Relaxed surfaces of Tc5Si3 (I4/mcm)

Miller indices refer to the conventional cell with roughly a = 9.4 Å, c = 4.8 Å. A slab's termination, or an adsorbate's site, needn't be the most stable one. Unless it was free, the lattice is the bulk crystal's, which may come from another functional.

A (112) slab (30 Si and 50 Tc atoms), relaxed in r2SCAN:
80
Lattice="7.0665 0 0 0 13.2882 0 0 0 26.67" pbc="T T F"
Si 1.229 0 7.591
Tc 3.477 12.334 7.633
Si 4.723 1.169 7.89
Tc 6.027 12.42 8.316
Si 6.757 9.953 8.635
Tc 7.025 1.934 8.651
Tc 4.313 10.128 8.73
Tc 4.52 3.421 8.8
Tc 6.88 4.501 8.894
Si 1.996 3.379 8.967
Tc 1.69 11.27 9.194
Tc 1.719 8.687 9.424
Tc 2.678 1.007 9.526
Si 3.992 7.765 9.555
Tc 2.604 5.673 9.67
Si 0.347 6.73 9.698
Si 3.943 12.255 10.048
Si 0.482 13.275 9.955
Tc 5.253 0.973 10.411
Tc 5.143 5.722 10.374
Si 6.066 3.315 10.849
Tc 6.08 8.591 10.788
Tc 6.158 11.311 10.763
Tc 3.589 3.291 10.994
Tc 3.598 9.944 11.009
Tc 0.951 2.004 11.412
Tc 0.935 4.657 11.47
Si 0.975 9.953 11.514
Tc 1.887 12.297 11.715
Tc 1.883 7.642 11.802
Si 6.673 0.003 12.214
Si 3.13 1.07 12.188
Si 3.13 5.563 12.156
Si 6.662 6.648 12.161
Tc 4.356 7.632 12.689
Tc 4.395 12.317 12.707
Si 5.265 9.958 12.924
Tc 5.324 1.959 13.024
Tc 5.324 4.703 12.971
Tc 2.705 3.322 13.333
Tc 2.722 9.967 13.337
Tc 0.103 11.329 13.646
Si 0.162 3.33 13.746
Tc 0.104 8.585 13.699
Tc 1.032 0.972 13.963
Tc 1.071 5.656 13.981
Si 5.832 6.64 14.509
Si 2.297 7.725 14.514
Si 2.297 12.218 14.482
Si 5.821 13.285 14.456
Tc 3.545 5.646 14.868
Tc 3.541 0.992 14.955
Si 4.453 3.335 15.156
Tc 4.492 8.631 15.2
Tc 4.477 11.285 15.258
Tc 1.83 3.344 15.661
Tc 1.838 9.997 15.676
Si 6.428 9.973 15.821
Tc 6.336 1.977 15.907
Tc 6.414 4.698 15.882
Tc 0.285 7.567 16.296
Tc 0.175 12.316 16.259
Si 1.484 1.033 16.622
Si 4.946 0.014 16.715
Si 5.081 6.559 16.972
Tc 2.824 7.615 17
Si 1.436 5.523 17.115
Tc 2.749 12.281 17.144
Tc 3.708 4.601 17.246
Tc 3.738 2.019 17.476
Si 3.432 9.909 17.703
Tc 5.614 8.787 17.776
Tc 1.115 3.16 17.94
Tc 0.908 9.867 17.87
Si 5.737 3.335 18.035
Tc 5.469 11.354 18.019
Tc 6.467 0.868 18.354
Si 0.704 12.119 18.78
Tc 1.95 0.954 19.037
Si 4.199 0 19.079
